Relaxed point defects in HfTaN3 (Pnma)

Each is one defect in a periodic cell, named by the atoms that it adds and removes. Nearby atoms may have rearranged, and its site needn't be the most stable one. Unless it was free, the lattice is the bulk crystal's, which may come from another functional.

As in place of one Hf atom (AsHf23N72Ta24, charge +1), loosely relaxed in r2SCAN:
120
Lattice="5.7125 -9.2228 0 5.7125 9.2228 0 0 0 12.0294" pbc="T T T"
Ta 4.255 -3.86 0.607
Ta 4.346 -0.804 0.567
Ta 9.979 -0.748 0.63
Ta 4.345 2.343 0.567
Ta 9.978 2.288 0.632
Ta 4.255 5.395 0.607
N 6.485 -7.026 0.788
N 6.443 -3.874 0.769
N 6.476 -0.773 0.756
N 0.771 -0.662 0.785
N 6.476 2.311 0.755
N 6.444 5.413 0.768
N 3.041 -2.281 1.232
N 8.709 -2.327 1.199
N 3.075 0.769 1.186
N 8.751 0.769 1.248
N 3.039 3.817 1.232
N 8.707 3.864 1.199
As 1.492 0.773 2.045
Hf 6.622 3.869 2.45
Hf 6.576 -5.439 2.478
Hf 6.626 -2.33 2.452
Hf 6.662 0.77 2.459
Hf 6.58 6.98 2.477
N 4.827 -6.81 2.581
N 4.894 -3.846 2.605
N 10.538 -0.877 2.581
N 4.918 -0.772 2.582
N 4.917 2.308 2.582
N 4.894 5.385 2.605
N 7.739 -3.9 3.413
N 7.757 -0.789 3.417
N 1.995 -0.566 3.366
N 1.997 2.107 3.365
N 7.756 2.328 3.417
N 7.739 5.436 3.412
Hf 3.77 -2.306 3.53
Hf 9.615 0.769 3.522
Hf 3.773 3.843 3.529
Hf 3.721 -5.366 3.585
Hf 9.43 -2.32 3.586
Hf 3.819 0.768 3.633
N 5.908 -5.405 4.769
N 5.892 -2.319 4.783
N 5.878 0.768 4.773
N 5.894 3.857 4.784
N 5.906 6.943 4.768
N 5.776 -8.454 4.936
N 3.592 -3.848 5.249
N 3.556 -0.801 5.204
N 3.557 2.341 5.203
N 9.299 -0.789 5.259
N 9.3 2.329 5.258
N 3.592 5.385 5.25
Ta 7.056 -6.948 5.422
Ta 7.116 -3.855 5.427
Ta 7.118 -0.771 5.406
Ta 1.342 -0.736 5.422
Ta 7.119 2.309 5.406
Ta 7.115 5.398 5.426
Ta 4.304 -5.383 6.627
Ta 4.293 -2.323 6.595
Ta 4.311 0.769 6.62
Ta 10.012 0.769 6.583
Ta 4.294 3.859 6.596
Ta 4.303 6.919 6.627
N 7.822 -5.38 6.786
N 2.109 -2.305 6.787
N 7.817 -2.303 6.788
N 2.118 0.767 6.764
N 7.815 0.768 6.77
N 7.817 3.841 6.787
N 5.532 -3.846 7.242
N 5.499 -0.768 7.224
N 5.5 2.307 7.224
N 5.532 5.384 7.242
N 5.535 -6.897 7.255
N 5.533 8.436 7.256
Hf 1.943 -0.793 8.437
Hf 1.945 2.33 8.437
Hf 7.661 -3.833 8.466
Hf 7.665 -0.768 8.458
Hf 7.668 2.306 8.457
Hf 7.661 5.371 8.465
N 3.662 -5.379 8.63
N 3.667 -2.314 8.613
N 9.375 -2.304 8.63
N 3.66 0.769 8.604
N 9.373 0.769 8.617
N 3.667 3.853 8.613
N 6.527 -5.366 9.446
N 6.521 -2.299 9.434
N 0.8 0.77 9.374
N 6.513 0.771 9.422
N 6.521 3.837 9.433
N 6.526 6.904 9.446
Hf 4.796 -6.921 9.588
Hf 4.807 -3.847 9.583
Hf 4.802 -0.771 9.554
Hf 10.51 -0.764 9.589
Hf 4.8 2.309 9.553
Hf 4.807 5.383 9.583
N 2.691 -3.837 10.802
N 8.404 -3.848 10.803
N 2.682 -0.771 10.767
N 8.39 -0.765 10.787
N 2.68 2.309 10.768
N 8.389 2.304 10.787
N 5.008 -5.42 11.311
N 4.984 -2.309 11.276
Ta 1.464 0.767 11.268
N 4.977 0.769 11.279
N 10.689 0.77 11.259
N 4.984 3.845 11.275
N 5.006 6.955 11.312
Ta 1.481 -2.316 11.449
Ta 7.175 -2.301 11.447
Ta 7.177 0.768 11.408
Ta 7.176 3.84 11.446
Ta 7.194 -5.369 11.45

As in place of one Hf atom (AsHf23N72Ta24, charge -1), loosely relaxed in r2SCAN:
120
Lattice="5.7125 -9.2228 0 5.7125 9.2228 0 0 0 12.0294" pbc="T T T"
Ta 4.247 -3.839 0.598
Ta 4.286 -0.793 0.593
Ta 9.991 -0.779 0.613
Ta 4.288 2.327 0.594
Ta 9.99 2.313 0.617
Ta 4.246 5.375 0.596
N 6.449 -6.861 0.709
N 0.733 -0.832 0.697
N 6.437 -3.849 0.76
N 6.459 -0.768 0.764
N 6.459 2.303 0.765
N 6.437 5.385 0.757
N 3.036 -2.292 1.235
N 8.709 -2.335 1.19
N 3.006 0.768 1.227
N 3.035 3.826 1.234
N 8.71 3.869 1.191
N 8.776 0.767 1.257
As 1.308 0.792 2.241
Hf 6.59 -5.413 2.443
Hf 6.617 -2.32 2.447
Hf 6.616 3.859 2.446
Hf 6.593 6.96 2.442
Hf 6.66 0.768 2.46
N 4.848 -6.784 2.568
N 4.891 -3.832 2.602
N 10.558 -0.904 2.565
N 4.909 -0.763 2.599
N 4.909 2.296 2.599
N 4.892 5.365 2.601
N 7.746 -3.867 3.414
N 7.77 -0.787 3.411
N 2.062 -0.734 3.425
N 2.059 2.264 3.42
N 7.769 2.323 3.411
N 7.744 5.403 3.414
Hf 9.646 0.767 3.493
Hf 3.725 -5.356 3.57
Hf 3.76 -2.298 3.565
Hf 9.44 -2.334 3.568
Hf 3.808 0.766 3.631
Hf 3.76 3.832 3.562
N 5.889 -5.383 4.805
N 5.894 -2.303 4.79
N 5.901 0.768 4.774
N 5.892 3.839 4.791
N 5.886 6.917 4.805
N 5.837 -8.456 4.911
N 9.319 -0.785 5.245
N 9.319 2.32 5.246
N 3.594 -3.829 5.259
N 3.608 -0.768 5.273
N 3.602 2.305 5.271
N 3.594 5.364 5.258
Ta 7.09 -6.935 5.421
Ta 7.111 -3.853 5.418
Ta 1.379 -0.754 5.415
Ta 7.138 -0.77 5.397
Ta 7.137 2.307 5.397
Ta 7.11 5.388 5.417
Ta 4.313 -5.38 6.611
Ta 4.307 -2.302 6.616
Ta 4.314 0.767 6.642
Ta 10.025 0.766 6.587
Ta 4.308 3.837 6.616
Ta 4.312 6.915 6.612
N 7.827 -5.383 6.785
N 2.115 -2.307 6.783
N 7.83 -2.304 6.777
N 2.121 0.767 6.791
N 7.832 0.767 6.766
N 7.83 3.838 6.777
N 5.539 -3.84 7.249
N 5.537 5.375 7.249
N 5.531 -6.909 7.269
N 5.541 -0.766 7.266
N 5.54 2.301 7.263
N 5.528 8.442 7.273
Hf 7.66 -3.843 8.459
Hf 1.946 -0.775 8.459
Hf 7.656 -0.771 8.455
Hf 1.945 2.309 8.463
Hf 7.657 2.305 8.456
Hf 7.661 5.377 8.459
N 3.66 -5.378 8.616
N 3.664 -2.307 8.617
N 9.371 -2.312 8.616
N 3.664 0.768 8.627
N 9.37 0.768 8.617
N 3.664 3.84 8.618
N 6.519 -5.377 9.426
N 6.523 -2.308 9.433
N 0.804 0.766 9.427
N 6.513 0.768 9.441
N 6.524 3.843 9.433
N 6.519 6.913 9.424
Hf 4.79 -6.916 9.577
Hf 4.8 -3.846 9.584
Hf 4.798 -0.775 9.584
Hf 10.5 -0.774 9.575
Hf 4.799 2.308 9.584
Hf 4.801 5.377 9.582
N 2.687 -3.845 10.79
N 8.398 -3.844 10.791
N 2.678 -0.768 10.783
N 8.387 -0.763 10.796
N 2.676 2.3 10.785
N 8.389 2.298 10.796
N 4.963 -5.369 11.257
N 4.977 -2.296 11.273
N 4.959 0.766 11.288
N 10.689 0.768 11.279
N 4.977 3.829 11.272
N 4.959 6.897 11.253
Ta 7.157 -5.379 11.415
Ta 1.44 -2.313 11.414
Ta 7.173 -2.312 11.441
Ta 1.425 0.761 11.403
Ta 7.166 0.767 11.424
Ta 7.174 3.844 11.44

As in place of one Hf atom (AsHf23N72Ta24, atomic moments summing to 0.8 μB), loosely relaxed in r2SCAN:
120
Lattice="5.7125 -9.2228 0 5.7125 9.2228 0 0 0 12.0294" pbc="T T T"
Ta 4.251 -3.849 0.601
Ta 4.318 -0.797 0.579
Ta 9.986 -0.764 0.614
Ta 4.318 2.335 0.579
Ta 9.986 2.302 0.616
Ta 4.251 5.388 0.6
N 6.465 -6.928 0.727
N 0.75 -0.759 0.722
N 6.443 -3.861 0.758
N 6.472 -0.77 0.757
N 6.472 2.31 0.757
N 6.443 5.4 0.758
N 3.04 -2.283 1.232
N 8.711 -2.331 1.193
N 3.038 0.769 1.214
N 8.766 0.769 1.245
N 3.04 3.82 1.232
N 8.712 3.868 1.192
As 1.391 0.774 2.128
Hf 6.627 -2.326 2.446
Hf 6.627 3.866 2.445
Hf 6.591 -5.426 2.459
Hf 6.668 0.77 2.455
Hf 6.591 6.968 2.458
N 4.845 -6.799 2.566
N 4.897 -3.835 2.601
N 10.556 -0.886 2.565
N 4.92 -0.766 2.587
N 4.92 2.304 2.587
N 4.897 5.372 2.601
N 7.749 -3.882 3.412
N 7.769 -0.787 3.411
N 2.05 -0.665 3.405
N 2.049 2.201 3.403
N 7.769 2.326 3.41
N 7.749 5.421 3.411
Hf 9.639 0.769 3.503
Hf 3.731 -5.36 3.573
Hf 3.772 -2.298 3.551
Hf 9.444 -2.325 3.572
Hf 3.82 0.769 3.627
Hf 3.772 3.836 3.551
N 5.898 -5.394 4.785
N 5.898 -2.309 4.784
N 5.894 0.77 4.769
N 5.897 3.847 4.784
N 5.898 6.932 4.784
N 5.817 -8.454 4.912
N 3.593 -0.778 5.243
N 9.314 -0.786 5.247
N 3.592 2.318 5.243
N 9.314 2.326 5.247
N 3.598 -3.835 5.251
N 3.597 5.374 5.252
Ta 7.078 -6.941 5.416
Ta 7.115 -3.854 5.418
Ta 7.134 -0.768 5.397
Ta 1.366 -0.743 5.415
Ta 7.134 2.307 5.397
Ta 7.115 5.393 5.417
Ta 4.311 -5.381 6.615
Ta 4.307 -2.309 6.606
Ta 4.316 0.769 6.632
Ta 10.022 0.769 6.581
Ta 4.307 3.847 6.607
Ta 4.31 6.919 6.615
N 7.827 -5.383 6.779
N 2.115 -2.303 6.778
N 7.826 -2.304 6.776
N 2.119 0.768 6.773
N 7.828 0.769 6.764
N 7.827 3.841 6.777
N 5.538 -3.841 7.242
N 5.527 -0.766 7.245
N 5.527 2.305 7.245
N 5.538 5.38 7.242
N 5.532 -6.903 7.262
N 5.531 8.442 7.264
Hf 1.947 -0.782 8.443
Hf 1.947 2.32 8.444
Hf 7.659 -3.838 8.459
Hf 7.661 -0.768 8.453
Hf 7.661 2.307 8.453
Hf 7.66 5.377 8.459
N 3.66 -5.375 8.618
N 3.667 -2.308 8.612
N 9.372 -2.309 8.618
N 3.662 0.77 8.612
N 9.37 0.77 8.611
N 3.667 3.847 8.612
N 6.523 -5.374 9.431
N 6.521 -2.302 9.431
N 0.803 0.769 9.392
N 6.513 0.77 9.432
N 6.521 3.842 9.43
N 6.522 6.913 9.431
Hf 4.79 -6.917 9.572
Hf 4.803 -3.846 9.583
Hf 4.8 -0.771 9.57
Hf 10.502 -0.768 9.571
Hf 4.801 2.309 9.57
Hf 4.803 5.383 9.582
N 2.691 -3.837 10.791
N 8.403 -3.848 10.792
N 2.682 -0.765 10.767
N 8.39 -0.764 10.789
N 2.682 2.304 10.768
N 8.39 2.303 10.788
N 4.982 -5.387 11.275
N 4.982 -2.3 11.273
Ta 1.445 0.768 11.319
N 4.968 0.768 11.284
N 10.688 0.769 11.262
N 4.982 3.837 11.273
N 4.98 6.923 11.274
Ta 7.17 -5.376 11.427
Ta 1.457 -2.311 11.426
Ta 7.177 -2.309 11.439
Ta 7.174 0.769 11.416
Ta 7.178 3.848 11.438
